Relaxed crystal structures

Cs3MnO4 (P21/m), relaxed in r2SCAN+U:
{"group": "P2_1/m", "cell": {"a": 6.331, "b": 8.975, "c": 6.52, "beta": 99.23}, "sites": [["Cs", "2e", 0.1594, 0.25, 0.1782], ["Cs", "4f", 0.2869, 0.0094, 0.7138], ["Mn", "2e", 0.7626, 0.25, 0.6996], ["O", "2e", 0.5298, 0.25, 0.5276], ["O", "2e", 0.9657, 0.25, 0.5562], ["O", "4f", 0.2235, 0.5933, 0.1544]]}

Fr3MnO4 (P21/m), relaxed in r2SCAN+U:
{"group": "P2_1/m", "cell": {"a": 6.455, "b": 9.149, "c": 6.691, "beta": 99.77}, "sites": [["Fr", "2e", 0.1592, 0.25, 0.1803], ["Fr", "4f", 0.2908, 0.0103, 0.7155], ["Mn", "2e", 0.7679, 0.25, 0.6969], ["O", "2e", 0.536, 0.25, 0.5309], ["O", "2e", 0.9645, 0.25, 0.5549], ["O", "4f", 0.2159, 0.5964, 0.1603]]}

Fr4MnO4F (P21/m), relaxed in r2SCAN+U:
{"group": "P2_1/m", "cell": {"a": 8.616, "b": 6.346, "c": 10.647, "beta": 93.62}, "sites": [["Mn", "2e", 0.2343, 0.25, 0.4117], ["O", "2e", 0.0385, 0.25, 0.3922], ["O", "2e", 0.3005, 0.25, 0.5648], ["O", "4f", 0.3038, 0.0343, 0.3385], ["Fr", "2e", 0.6505, 0.25, 0.4198], ["Fr", "2e", 0.1363, 0.25, 0.0894], ["Fr", "2e", 0.9916, 0.25, 0.6848], ["Fr", "2e", 0.5303, 0.25, 0.8051], ["F", "2e", 0.8305, 0.25, -0.0415]]}

Fr2NaMnO4 (P21/m), relaxed in r2SCAN+U:
{"group": "P2_1/m", "cell": {"a": 8.45, "b": 6.209, "c": 6.109, "beta": 87.01}, "sites": [["Mn", "2e", 0.2347, 0.25, 0.2084], ["O", "2e", 0.4345, 0.25, 0.1997], ["O", "2e", 0.1709, 0.25, 0.9489], ["O", "4f", 0.1618, 0.03, 0.3461], ["Na", "2e", 0.0265, 0.25, 0.6304], ["Fr", "2e", 0.509, 0.25, 0.7021], ["Fr", "2e", 0.817, 0.25, 0.1553]]}

Rb3MnO4 (P21/m), relaxed in r2SCAN+U:
{"group": "P2_1/m", "cell": {"a": 6.136, "b": 8.489, "c": 6.189, "beta": 99.28}, "sites": [["Rb", "2e", 0.1513, 0.25, 0.1766], ["Rb", "4f", 0.2866, 0.0084, 0.7091], ["Mn", "2e", 0.7537, 0.25, 0.7048], ["O", "2e", 0.519, 0.25, 0.5164], ["O", "2e", 0.9691, 0.25, 0.5619], ["O", "4f", 0.2384, 0.5848, 0.1415]]}

Fr2RbMnO4 (P21/m), relaxed in r2SCAN+U:
{"group": "P2_1/m", "cell": {"a": 8.384, "b": 6.479, "c": 6.86, "beta": 88.4}, "sites": [["Mn", "2e", 0.268, 0.25, 0.1808], ["O", "2e", 0.4682, 0.25, 0.1907], ["O", "2e", 0.2063, 0.25, 0.9467], ["O", "4f", 0.1904, 0.0374, 0.2952], ["Rb", "2e", 0.0405, 0.25, 0.612], ["Fr", "2e", 0.5081, 0.25, 0.687], ["Fr", "2e", 0.8265, 0.25, 0.0958]]}
